Relaxed crystal structures

Fe2RuAl6 (C222), relaxed in r2SCAN:
{"group": "C222", "cell": {"a": 4.603, "b": 7.957, "c": 6.541}, "sites": [["Ru", "2a", 0, 0, 0], ["Fe", "4k", 0.25, 0.25, 0.3355], ["Al", "4g", 0, 0.329, 0], ["Al", "8l", 0.2562, 0.5863, 0.3353]]}

FeBeSi (Fdd2), relaxed in r2SCAN:
{"group": "Fdd2", "cell": {"a": 7.776, "b": 4.142, "c": 7.13}, "sites": [["Fe", "8a", 0, 0, 0], ["Be", "8a", 0, 0, 0.3262], ["Si", "8a", 0, 0, 0.6626]]}

Fe2NiBe4Si2 (Fddd), relaxed in r2SCAN:
{"group": "Fddd", "origin": 1, "cell": {"a": 7.651, "b": 12.457, "c": 7.036}, "sites": [["Ni", "8a", 0, 0, 0], ["Fe", "16f", 0, 0.3384, 0], ["Si", "16g", 0, 0, 0.3245], ["Be", "32h", 0.0017, 0.3289, 0.334]]}

Fe4Cu2Be9Si3 (C2), relaxed in r2SCAN:
{"group": "C2", "cell": {"a": 7.695, "b": 6.991, "c": 7.392, "beta": 122.01}, "sites": [["Cu", "2a", 0, 0, 0], ["Cu", "2b", 0, 0.7549, 0.5], ["Fe", "4c", 0.3378, 0.007, 0.6695], ["Fe", "4c", 0.167, 0.2549, 0.8247], ["Be", "2a", 0, 0.3173, 0], ["Si", "2a", 0, 0.6542, 0], ["Si", "2b", 0, 0.082, 0.5], ["Si", "2b", 0, 0.4251, 0.5], ["Be", "4c", 0.3309, 0.3396, 0.6609], ["Be", "4c", 0.3376, 0.6793, 0.6632], ["Be", "4c", 0.1971, 0.9265, 0.8577], ["Be", "4c", 0.1734, 0.5939, 0.8424]]}

Fe2NiBe4Si2 (I4/mmm), relaxed in r2SCAN:
{"group": "I4/mmm", "cell": {"a": 2.763, "c": 22.012}, "sites": [["Ni", "2a", 0, 0, 0], ["Be", "4e", 0, 0, 0.4496], ["Si", "4e", 0, 0, 0.1114], ["Fe", "4e", 0, 0, 0.3361], ["Be", "4e", 0, 0, 0.2227]]}
